Relaxed surfaces of ZnSiP2 (I-42d)

Miller indices refer to the conventional cell with roughly a = 5.4 Å, c = 10.4 Å. A slab's termination, or an adsorbate's site, needn't be the most stable one. Unless it was free, the lattice is the bulk crystal's, which may come from another functional.

A (110) slab (12 P, 6 Si and 6 Zn atoms), relaxed in r2SCAN:
24
Lattice="6.4696 0 0 -2.0002 6.1526 0 0 0 23.5737" pbc="T T F"
P -1.002 5.35 6.649
P 3.309 2.437 7.02
Zn 2.979 0.107 7.43
Si 5.279 3.388 7.471
P 0.148 2.266 8.836
Zn -1.907 6.036 8.792
Si 2.279 3.029 8.916
P 2.335 5.282 9.05
P 3.295 2.21 10.781
Zn -0.96 3.014 10.835
P -0.833 5.387 10.842
Si 1.31 6.102 10.888
Zn 2.275 3.014 12.738
P 2.402 5.387 12.731
Si -1.925 6.102 12.686
P 0.06 2.21 12.792
P -0.9 5.282 14.524
P 3.383 2.266 14.738
Si -0.956 3.029 14.657
Zn 1.327 6.036 14.782
Zn 6.214 0.107 16.143
Si 2.044 3.388 16.102
P 0.074 2.437 16.554
P 2.233 5.35 16.925

A (102) slab (24 P, 12 Si and 12 Zn atoms), relaxed in r2SCAN:
48
Lattice="5.3773 0 0 0 15.0084 0 0 0 23.443" pbc="T T F"
P 4.003 2.013 6.682
P 4.147 5.611 6.846
P 3.818 13.12 6.824
P 3.976 9.227 7.022
Zn 5.034 0.01 7.373
Zn 5.093 11.297 7.43
Si 5.049 3.681 7.478
Si 5.109 7.442 7.597
Zn 2.834 1.796 8.801
Si 2.827 13.079 8.781
P 1.345 3.672 8.944
Zn 2.752 5.546 8.85
P 1.461 7.493 8.917
Si 2.745 9.365 8.901
P 1.509 11.223 8.9
P 1.442 14.889 8.921
P 4.088 13.104 10.697
P 4.212 1.761 10.76
Si 0.094 3.633 10.832
P 4.118 5.44 10.801
P 4.009 9.294 10.78
Zn 0.088 11.176 10.8
Si 0.102 14.884 10.761
Zn 0.044 7.41 10.858
Zn 2.733 1.718 12.585
P 1.43 3.688 12.642
Si 2.783 5.495 12.611
Zn 2.777 12.96 12.643
P 1.523 7.366 12.683
Si 2.791 9.252 12.682
P 1.399 11.032 12.746
P 1.321 14.842 12.663
P 4.149 1.634 14.526
P 4.034 5.456 14.499
P 4.13 9.247 14.522
P 4.198 12.913 14.543
Si 0.056 14.771 14.542
Zn 0.064 3.581 14.593
Zn 0.145 7.331 14.642
Si 0.138 11.056 14.662
Si 2.421 1.685 15.846
Si 2.361 5.447 15.965
Zn 2.405 12.839 16.013
Zn 2.346 9.117 16.07
P 1.287 14.909 16.421
P 1.458 3.516 16.597
P 1.13 11.016 16.619
P 1.314 7.115 16.761

A (101) slab (24 P, 12 Si and 12 Zn atoms), relaxed in r2SCAN:
48
Lattice="5.3773 0 0 0 11.7689 0 0 0 28.2895" pbc="T T F"
P 4.635 10.642 7.261
P 4.104 6.29 8.042
Zn 5.176 8.41 7.976
Zn 1.891 2.932 8.085
P 0.973 0.216 8.169
Si 0.135 4.551 8.731
Si 2.872 10.616 8.783
P 4.021 2.869 9.307
P 1.687 8.731 9.275
Si 2.844 6.872 9.858
Si 5.231 1.049 9.998
P 1.369 5.271 10.501
P 3.953 11.133 10.659
Zn 0.084 9.303 11.082
Zn 2.691 3.455 11.187
P 1.219 1.669 11.714
P 3.999 7.526 11.71
Zn 0.027 5.767 12.349
Zn 2.614 11.673 12.464
P 4.051 3.946 13.042
P 1.326 9.808 13.034
Si 0.001 2.201 13.543
Si 2.711 8.09 13.507
P 1.464 6.304 14.117
P 4.153 0.422 14.172
Si 2.69 4.526 14.747
Si 0.023 10.405 14.783
P 1.362 2.78 15.248
P 4.015 8.687 15.255
Zn 5.302 6.822 15.826
Zn 2.715 0.959 15.94
P 3.908 5.057 16.576
P 1.31 10.97 16.58
Zn 0.003 3.271 17.102
Zn 2.773 9.192 17.207
P 1.265 7.362 17.63
P 4.058 1.455 17.789
Si 2.542 5.678 18.291
Si 0.156 11.623 18.431
P 1.332 3.858 18.982
P 4.375 9.764 19.014
Si 0.184 7.879 19.507
Si 2.824 2.175 19.559
P 3.662 6.51 20.121
P 1.415 0.436 20.247
Zn 4.58 3.795 20.205
Zn 2.488 10.085 20.313
P 1.946 7.853 21.029

A (100) slab (32 P, 16 Si and 16 Zn atoms), relaxed in r2SCAN:
64
Lattice="10.4686 0 0 0 10.7546 0 0 0 24.6946" pbc="T T F"
P 4.621 3.53 6.967
P 8.465 4.536 6.967
P 6.039 1.758 7.092
P 7.047 6.308 7.092
Si 8.078 8.184 8.335
Si 5.008 10.636 8.335
Si 7.611 2.89 8.386
Si 5.475 5.175 8.386
Zn 3.047 2.937 8.539
Zn 10.039 5.129 8.539
Zn 3.381 8.744 8.566
Zn 9.705 10.076 8.566
P 9.099 1.477 9.461
P 3.987 6.589 9.461
P 6.543 9.41 9.512
P 1.309 4.033 9.634
P 1.309 9.41 9.71
P 3.868 1.179 9.76
P 9.218 6.887 9.76
P 6.543 4.033 9.94
Zn 7.813 0.004 10.943
Si 10.446 2.658 10.91
Si 2.639 5.408 10.91
Zn 5.273 8.062 10.943
Si 2.528 0.013 11.067
Zn 5.124 2.626 11.094
Zn 7.962 5.44 11.094
Si 0.089 8.053 11.067
P 1.251 1.394 12.262
P 1.366 6.672 12.262
P 9.121 9.301 12.339
P 3.965 9.519 12.339
P 6.485 1.294 12.433
P 9.199 3.924 12.356
P 3.887 4.142 12.356
P 6.6 6.772 12.433
Zn 10.358 0.062 13.6
Si 7.762 2.676 13.628
Si 5.324 5.39 13.628
Zn 2.728 8.003 13.6
Si 5.212 0.031 13.785
Zn 2.579 2.684 13.751
Zn 0.038 5.382 13.751
Si 7.874 8.035 13.785
P 1.309 9.41 14.755
P 9.102 1.51 14.934
P 3.984 6.556 14.934
P 6.543 4.033 14.984
P 6.543 9.41 15.06
P 3.865 1.212 15.234
P 1.309 4.033 15.183
P 9.221 6.854 15.234
Zn 4.471 3.367 16.129
Zn 8.615 4.699 16.129
Zn 4.805 8.314 16.155
Zn 8.281 10.507 16.155
Si 0.24 8.268 16.308
Si 2.377 10.553 16.308
Si 10.242 2.807 16.359
Si 2.843 5.259 16.359
P 0.805 0.931 17.602
P 1.812 7.135 17.602
P 3.23 8.907 17.727
P 9.855 9.913 17.727

A (101) slab (24 P, 12 Si and 12 Zn atoms), relaxed in r2SCAN with the first 20 atoms held:
48
Lattice="6.4696 0 0 -2.0002 9.7819 0 0 0 28.8874" pbc="T T F"
P 3.214 3.065 11.753
P -1.021 7.956 11.753
Zn 1 2.499 12.351
Zn 3.235 7.39 12.351
P -0.096 4.478 13.029
P 2.138 9.369 13.029
Si 4.235 3.977 13.547
Si 0 8.868 13.547
P 0.904 0.966 14.145
P 3.139 5.857 14.145
Si 5.235 0.564 14.743
Si 1 5.455 14.743
P 4.214 2.509 15.26
P -0.021 7.4 15.26
Zn 2 2.042 15.938
Zn 4.235 6.933 15.938
P 0.979 4.086 16.536
P 3.214 8.977 16.536
Zn 5.235 3.52 17.134
Zn 1 8.411 17.134
P 1.517 6.122 7.267
Zn -0.643 6.615 7.961
P 1.984 4.055 8.1
P 4.379 8.401 8.123
Si 2.313 7.678 8.803
P 1.183 9.655 9.094
Si 0.227 3.248 9.236
P 5.248 4.855 9.381
Si -0.891 9.24 9.839
Si 3.146 4.505 10.046
P 0.015 1.425 10.423
P 2.2 6.408 10.625
Zn 4.158 0.935 11.006
Zn -0.01 5.935 11.195
P 1.904 0.595 17.717
P 4.138 5.525 17.852
Si 6.291 0.078 18.346
Si 2.009 4.978 18.346
P 5.124 1.95 18.898
P 0.863 6.868 18.996
Si 3.065 1.208 19.541
Si -1.316 6.538 19.627
P 1.965 3.275 20.01
Zn 1.939 8.659 20.116
P 4.296 8.582 20.187
Zn -0.349 3.435 20.391
Zn 3.465 4.444 21.175
P -1.047 5.357 21.546
